Relaxed structures from a DFT study of the Σ19 (331)[1-10] symmetric tilt grain boundary in rock-salt HfN

They can include metastable forms and reference structures, such as a clean host or a free molecule. Learned potentials proposed many of the starting structures, and made any amorphous part.

One form of the boundary (HfN), relaxed in r2SCAN:
{"group": "Cmc2_1", "cell": {"a": 3.2, "b": 13.948, "c": 26.268}, "sites": [["Hf", "4a", 0, 0.0075, 0.4503], ["Hf", "4a", 0, 0.0463, 0.0676], ["Hf", "4a", 0, 0.0651, 0.3276], ["Hf", "4a", 0, 0.1109, 0.2002], ["Hf", "4a", 0, 0.2597, 0.7922], ["Hf", "4a", 0, 0.2739, 0.6107], ["Hf", "4a", 0, 0.3086, 0.9087], ["Hf", "4a", 0, 0.326, 0.4885], ["Hf", "4a", 0, 0.3623, 0.0278], ["Hf", "4a", 0, 0.3758, 0.3692], ["Hf", "4a", 0, 0.4122, 0.1449], ["Hf", "4a", 0, 0.4321, 0.2555], ["N", "4a", 0, 0.0551, 0.6992], ["N", "4a", 0, 0.0962, 0.8129], ["N", "4a", 0, 0.1142, 0.5867], ["N", "4a", 0, 0.1502, 0.9293], ["N", "4a", 0, 0.1672, 0.4683], ["N", "4a", 0, 0.2037, 0.0473], ["N", "4a", 0, 0.2197, 0.351], ["N", "4a", 0, 0.2562, 0.1585], ["N", "4a", 0, 0.4129, 0.7646], ["N", "4a", 0, 0.4257, 0.6305], ["N", "4a", 0, 0.4661, 0.8896], ["N", "4a", 0, 0.4813, 0.5089]]}

One form of the boundary (44 Hf and 44 N atoms), relaxed in r2SCAN:
88
Lattice="6.3998 0 0 1.5999 6.974 0 0 0 24.3635" pbc="T T T"
Hf 4.81 4.744 0.293
Hf 1.591 4.753 0.288
N 1.608 2.559 0.83
N 4.794 2.557 0.836
Hf 1.597 0.363 1.345
Hf 4.803 0.372 1.345
N 3.203 5.155 1.838
N 6.398 5.154 1.82
Hf 3.187 2.977 2.432
Hf 6.414 2.982 2.391
N 3.196 0.731 2.866
N 6.407 0.752 2.876
Hf 1.594 5.457 3.426
Hf 4.81 5.459 3.428
N 4.798 3.325 4.041
N 1.611 3.327 4.078
Hf 1.613 1.093 4.409
Hf 4.785 1.205 4.4
N 3.204 5.864 4.638
N 3.215 1.42 5.87
N 6.391 1.389 5.87
Hf 6.434 3.615 5.87
Hf 3.19 4.059 5.87
N 3.204 5.864 7.102
Hf 1.613 1.093 7.33
Hf 4.785 1.205 7.339
N 1.611 3.327 7.661
N 4.798 3.325 7.699
Hf 1.594 5.457 8.313
Hf 4.81 5.459 8.312
N 3.196 0.731 8.873
N 6.407 0.752 8.863
Hf 3.187 2.977 9.307
Hf 6.414 2.982 9.349
N 3.203 5.155 9.902
N 6.398 5.154 9.92
Hf 1.597 0.363 10.394
Hf 4.803 0.372 10.394
N 1.608 2.559 10.909
N 4.794 2.557 10.903
Hf 4.81 4.744 11.446
Hf 1.591 4.753 11.451
N 0 0 11.961
N 3.2 0 11.961
Hf 3.19 2.23 12.475
Hf 6.408 2.221 12.47
N 3.206 4.417 13.018
N 6.392 4.415 13.012
Hf 3.196 6.602 13.527
Hf 6.403 6.611 13.527
N 1.602 1.82 14.001
N 4.797 1.819 14.02
Hf 1.585 3.992 14.572
Hf 4.812 3.997 14.614
N 4.804 6.243 15.048
N 1.593 6.222 15.058
Hf 3.19 1.515 15.61
Hf 6.405 1.517 15.608
N 3.202 3.649 16.223
N 6.388 3.647 16.26
Hf 3.215 5.769 16.582
Hf 6.387 5.881 16.591
N 4.795 1.11 16.82
Hf 4.81 2.915 18.052
Hf 1.566 3.359 18.052
N 1.609 5.585 18.052
N 4.785 5.554 18.052
N 4.795 1.11 19.283
Hf 3.215 5.769 19.521
Hf 6.387 5.881 19.512
N 6.388 3.647 19.843
N 3.202 3.649 19.88
Hf 3.19 1.515 20.493
Hf 6.405 1.517 20.495
N 1.593 6.222 21.045
N 4.804 6.243 21.055
Hf 1.585 3.992 21.531
Hf 4.812 3.997 21.489
N 1.602 1.82 22.102
N 4.797 1.819 22.084
Hf 3.196 6.602 22.576
Hf 6.403 6.611 22.576
N 3.206 4.417 23.085
N 6.392 4.415 23.091
Hf 3.19 2.23 23.628
Hf 6.408 2.221 23.633
N 0 0 24.142
N 3.2 0 24.142

One form of the boundary (48 Hf and 48 N atoms), relaxed in r2SCAN:
96
Lattice="6.3998 0 0 1.5999 6.974 0 0 0 26.1029" pbc="T T T"
N 1.626 2.581 0.32
N 4.774 2.584 0.323
Hf 1.597 0.387 0.828
Hf 4.798 0.378 0.82
N 3.201 5.135 1.339
N 6.4 5.131 1.349
Hf 6.397 2.901 1.837
Hf 3.206 2.932 1.966
N 3.2 0.758 2.425
N 6.396 0.752 2.418
Hf 1.617 5.466 2.898
Hf 4.783 5.481 2.908
N 1.535 3.319 3.322
N 4.868 3.303 3.346
Hf 1.622 1.242 4.114
Hf 4.793 1.189 4.076
N 6.402 5.85 4.337
N 3.2 5.971 4.297
Hf 6.378 3.555 4.989
N 3.201 1.397 5.798
N 6.401 1.397 5.801
Hf 1.604 6.146 5.779
Hf 4.804 6.146 5.821
Hf 3.178 3.555 6.61
N 3.202 5.85 7.262
N 6.4 5.971 7.302
Hf 1.593 1.189 7.523
Hf 4.822 1.242 7.485
N 1.668 3.303 8.253
N 4.735 3.319 8.278
Hf 1.583 5.481 8.691
Hf 4.817 5.466 8.701
N 3.196 0.752 9.182
N 6.4 0.758 9.174
Hf 6.406 2.932 9.633
Hf 3.197 2.901 9.763
N 3.2 5.131 10.25
N 6.401 5.135 10.261
Hf 1.599 0.378 10.78
Hf 4.797 0.387 10.772
N 1.574 2.584 11.277
N 4.826 2.581 11.279
Hf 1.601 4.791 11.807
Hf 4.799 4.782 11.815
N 6.393 0.003 12.319
N 4.806 6.971 12.332
Hf 3.199 2.183 12.844
Hf 6.401 2.192 12.836
N 3.226 4.39 13.374
N 6.374 4.393 13.372
Hf 3.201 6.596 13.871
Hf 6.403 6.587 13.879
N 1.6 1.843 14.4
N 4.799 1.839 14.39
Hf 1.603 4.073 14.888
Hf 4.793 4.042 15.017
N 1.603 6.222 15.469
N 4.8 6.216 15.477
Hf 6.383 1.508 15.949
Hf 3.216 1.493 15.96
N 3.132 3.671 16.398
N 6.465 3.655 16.373
Hf 3.206 5.785 17.127
Hf 6.378 5.732 17.166
N 4.799 1.003 17.349
N 1.598 1.124 17.388
Hf 1.621 3.419 18.041
Hf 6.395 0.828 18.83
N 4.799 5.577 18.85
Hf 3.196 0.828 18.872
N 1.599 5.577 18.853
Hf 4.821 3.419 19.661
N 4.798 1.124 20.314
N 1.599 1.003 20.354
Hf 3.178 5.732 20.536
Hf 6.406 5.785 20.575
N 3.265 3.655 21.329
N 6.331 3.671 21.305
Hf 6.416 1.493 21.743
Hf 3.183 1.508 21.753
N 1.6 6.216 22.225
N 4.803 6.222 22.233
Hf 1.594 4.042 22.685
Hf 4.803 4.073 22.814
N 1.599 1.839 23.312
N 4.799 1.843 23.302
Hf 3.203 6.587 23.823
Hf 6.401 6.596 23.831
N 3.174 4.393 24.331
N 6.426 4.39 24.328
Hf 3.201 2.192 24.866
Hf 6.399 2.183 24.859
N 3.194 0.003 25.384
N 1.606 6.971 25.37
Hf 1.599 4.782 25.887
Hf 4.801 4.791 25.895

One form of the boundary (HfN), relaxed in r2SCAN:
{"group": "Cmc2_1", "cell": {"a": 3.2, "b": 13.948, "c": 26.268}, "sites": [["Hf", "4a", 0, 0.0075, 0.029], ["Hf", "4a", 0, 0.0463, 0.4117], ["Hf", "4a", 0, 0.0651, 0.1517], ["Hf", "4a", 0, 0.1109, 0.2792], ["Hf", "4a", 0, 0.2597, 0.6871], ["Hf", "4a", 0, 0.2739, 0.8687], ["Hf", "4a", 0, 0.3086, 0.5706], ["Hf", "4a", 0, 0.326, 0.9909], ["Hf", "4a", 0, 0.3622, 0.4515], ["Hf", "4a", 0, 0.3758, 0.1101], ["Hf", "4a", 0, 0.4122, 0.3344], ["Hf", "4a", 0, 0.4321, 0.2238], ["N", "4a", 0, 0.0551, 0.7801], ["N", "4a", 0, 0.0962, 0.6665], ["N", "4a", 0, 0.1142, 0.8927], ["N", "4a", 0, 0.1502, 0.55], ["N", "4a", 0, 0.1672, 0.011], ["N", "4a", 0, 0.2037, 0.432], ["N", "4a", 0, 0.2197, 0.1283], ["N", "4a", 0, 0.2562, 0.3208], ["N", "4a", 0, 0.4128, 0.7147], ["N", "4a", 0, 0.4258, 0.8489], ["N", "4a", 0, 0.4661, 0.5897], ["N", "4a", 0, 0.4813, 0.9704]]}

One form of the boundary (HfN), relaxed in r2SCAN:
{"group": "Cmc2_1", "cell": {"a": 3.2, "b": 13.948, "c": 27.688}, "sites": [["Hf", "4a", 0, 0.0454, 0.7518], ["Hf", "4a", 0, 0.0651, 0.8791], ["Hf", "4a", 0, 0.1233, 0.9886], ["Hf", "4a", 0, 0.135, 0.6438], ["Hf", "4a", 0, 0.1781, 0.1033], ["Hf", "4a", 0, 0.1897, 0.5276], ["Hf", "4a", 0, 0.2073, 0.2214], ["Hf", "4a", 0, 0.2361, 0.416], ["Hf", "4a", 0, 0.3016, 0.313], ["Hf", "4a", 0, 0.3923, 0.8228], ["Hf", "4a", 0, 0.4433, 0.9508], ["Hf", "4a", 0, 0.4491, 0.6702], ["Hf", "4a", 0, 0.4969, 0.0634], ["N", "4a", 0, 0.0164, 0.1167], ["N", "4a", 0, 0.0341, 0.508], ["N", "4a", 0, 0.0877, 0.393], ["N", "4a", 0, 0.2141, 0.7609], ["N", "4a", 0, 0.2329, 0.8634], ["N", "4a", 0, 0.2841, 0.9722], ["N", "4a", 0, 0.2879, 0.6598], ["N", "4a", 0, 0.3375, 0.0848], ["N", "4a", 0, 0.3446, 0.5454], ["N", "4a", 0, 0.3986, 0.4326], ["N", "4a", 0, 0.3993, 0.1964], ["N", "4a", 0, 0.4154, 0.7459], ["N", "4a", 0, 0.4518, 0.3186]]}

One form of the boundary (52 Hf and 52 N atoms), relaxed in r2SCAN:
104
Lattice="6.3998 0 0 -1.5999 6.974 0 0 0 28.7331" pbc="T T T"
Hf 0.803 6.476 0.242
Hf 4.001 6.482 0.248
N 0.803 4.26 0.73
N 4.003 4.26 0.744
Hf 0.797 2.071 1.311
Hf 4.007 2.063 1.292
N -0.797 6.816 1.808
N 2.402 6.819 1.81
Hf -0.815 4.587 2.39
Hf 2.415 4.583 2.389
N 5.595 2.442 2.923
N 2.406 2.453 2.908
Hf 2.396 0.235 3.357
Hf 5.61 0.206 3.365
N 0.801 4.985 3.58
N 3.997 4.983 3.691
Hf 4.023 2.94 4.749
N 0.82 0.599 4.838
N 3.985 0.612 4.833
Hf 0.752 3.155 4.799
N 0.796 4.915 6.088
Hf 2.39 0.07 6.297
Hf 5.617 0.337 6.305
N 5.632 2.391 6.731
Hf -0.826 4.504 7.323
Hf 2.407 4.542 7.324
N 2.407 6.749 7.843
N -0.802 6.753 7.837
Hf 0.783 1.996 8.405
Hf 3.988 2.009 8.373
N 0.781 4.213 8.917
N 4.008 4.203 8.945
Hf 0.797 6.408 9.387
Hf 3.995 6.407 9.364
N 5.586 1.629 9.93
N 2.398 1.615 9.964
Hf -0.804 3.82 10.467
Hf 2.397 3.815 10.458
N -0.807 6.031 10.972
N 2.398 6.027 10.965
Hf 0.798 1.252 11.497
Hf 4 1.253 11.485
N 0.797 3.452 12.004
N 3.997 3.455 12.007
Hf 0.802 5.65 12.56
Hf 3.989 5.658 12.553
N 2.4 0.902 13.046
N 5.597 0.903 13.053
Hf 2.393 3.123 13.555
Hf 5.6 3.12 13.56
N -0.812 5.29 14.115
N 2.407 5.287 14.131
Hf 0.799 0.492 14.615
Hf 3.997 0.498 14.608
N 0.797 2.714 15.111
N 3.997 2.714 15.097
Hf 0.792 4.911 15.659
Hf 4.002 4.903 15.678
N 2.397 0.155 16.177
N 5.597 0.158 16.175
Hf 2.385 2.391 16.756
Hf 5.615 2.387 16.756
N -0.795 4.532 17.29
N 2.394 4.521 17.275
Hf 2.404 6.739 17.724
Hf -0.81 6.768 17.732
N 3.998 1.989 17.946
N 0.803 1.991 18.057
Hf 0.777 4.034 19.115
Hf 4.048 3.819 19.165
N 0.815 6.362 19.2
N 3.979 6.375 19.204
N 4.003 2.059 20.455
Hf -0.817 6.637 20.671
Hf 2.41 6.904 20.663
N -0.832 4.583 21.097
Hf 2.393 2.432 21.691
Hf 5.626 2.47 21.689
N 2.393 0.225 22.209
N 5.602 0.221 22.204
Hf 0.812 4.965 22.739
Hf 4.017 4.978 22.771
N 0.792 2.771 23.311
N 4.019 2.761 23.284
Hf 0.805 0.567 23.731
Hf 4.003 0.566 23.754
N -0.786 5.345 24.297
N 2.402 5.359 24.331
Hf 2.402 3.159 24.825
Hf 5.604 3.154 24.834
N 2.402 0.947 25.332
N 5.607 0.943 25.338
Hf 0.8 5.721 25.852
Hf 4.001 5.722 25.864
N 0.803 3.519 26.373
N 4.003 3.522 26.37
Hf 0.811 1.316 26.92
Hf 3.998 1.324 26.926
N -0.797 6.071 27.42
N 2.4 6.072 27.412
Hf -0.801 3.854 27.926
Hf 2.407 3.851 27.922
N 2.393 1.687 28.497
N 5.612 1.684 28.482

The cleaved cell (24 Hf and 24 N atoms, net moment 1.5 μB), relaxed in r2SCAN:
48
Lattice="3.1999 0 0 1.5999 6.974 0 0 0 39.268" pbc="T T F"
Hf 0.8 2.608 7.254
N 4 4.666 7.808
Hf 4 6.807 8.183
N 2.4 2.154 8.698
Hf 2.4 4.351 9.219
N 2.4 6.558 9.74
Hf 0.8 1.779 10.216
N 4 3.952 10.826
Hf 4 6.163 11.295
N 2.4 1.39 11.822
Hf 2.4 3.589 12.403
N 2.4 5.819 12.863
Hf 0.8 1.051 13.388
N 0.8 3.226 13.924
Hf 4 5.412 14.42
N 2.4 0.642 14.927
Hf 2.4 2.834 15.46
N 2.4 5.084 15.96
Hf 0.8 0.339 16.592
N 0.8 2.451 17.128
Hf 4 4.712 17.489
N 4 6.888 17.85
Hf 2.4 1.944 18.938
N 2.4 4.267 18.918
Hf 4 4.439 20.394
N 0.8 2.282 20.629
Hf 0.8 0.142 21.349
N 2.4 4.842 21.897
Hf 2.4 2.589 22.286
N 2.4 0.436 22.902
Hf 4 5.229 23.381
N 0.8 3.025 23.919
Hf 0.8 0.828 24.426
N 2.4 5.577 24.954
Hf 2.4 3.372 25.502
N 2.4 1.171 25.97
Hf 4 5.953 26.503
N 4 3.762 27.035
Hf 0.8 1.564 27.524
N 2.4 6.315 28.058
Hf 2.4 4.097 28.592
N 2.4 1.942 29.152
Hf 4 6.753 29.613
N 4 4.532 30.152
N 0.8 0.067 30.972
Hf 0.8 2.202 30.961
Hf 2.4 4.9 31.677
N 2.4 2.897 32.014

The cleaved cell (24 Hf and 24 N atoms, net moment 0.2 μB), relaxed in r2SCAN:
48
Lattice="3.1999 0 0 1.5999 6.974 0 0 0 39.268" pbc="T T F"
N 2.4 2.347 7.247
Hf 2.4 4.351 7.585
Hf 0.8 1.651 8.299
N 2.4 6.49 8.283
N 4 3.987 9.113
Hf 4 6.2 9.645
N 2.4 1.386 10.106
Hf 2.4 3.535 10.674
N 2.4 5.771 11.212
Hf 0.8 1.041 11.726
N 0.8 3.232 12.247
Hf 4 5.404 12.758
N 2.4 0.604 13.268
Hf 2.4 2.779 13.786
N 2.4 5.031 14.285
Hf 0.8 0.311 14.929
N 0.8 2.427 15.435
Hf 4 4.679 15.825
N 4 6.84 16.183
Hf 2.4 1.902 17.282
N 2.4 4.221 17.25
Hf 4 4.411 18.732
N 0.8 2.258 18.981
Hf 0.8 0.113 19.697
N 2.4 4.804 20.234
Hf 2.4 2.554 20.628
N 2.4 0.401 21.243
Hf 4 5.195 21.717
N 0.8 2.99 22.245
Hf 0.8 0.79 22.764
N 2.4 5.557 23.293
Hf 2.4 3.352 23.842
N 2.4 1.132 24.319
Hf 4 5.902 24.86
N 4 3.709 25.366
Hf 0.8 1.521 25.876
N 2.4 6.302 26.416
Hf 2.4 4.08 26.876
N 2.4 1.878 27.454
Hf 4 6.652 27.977
N 4 4.439 28.45
Hf 0.8 2.267 29.06
N 0.8 0.073 29.533
Hf 2.4 4.837 30.056
N 2.4 2.641 30.579
Hf 2.4 0.321 31.091
N 4 5.156 31.469
Hf 0.8 3.1 32.021
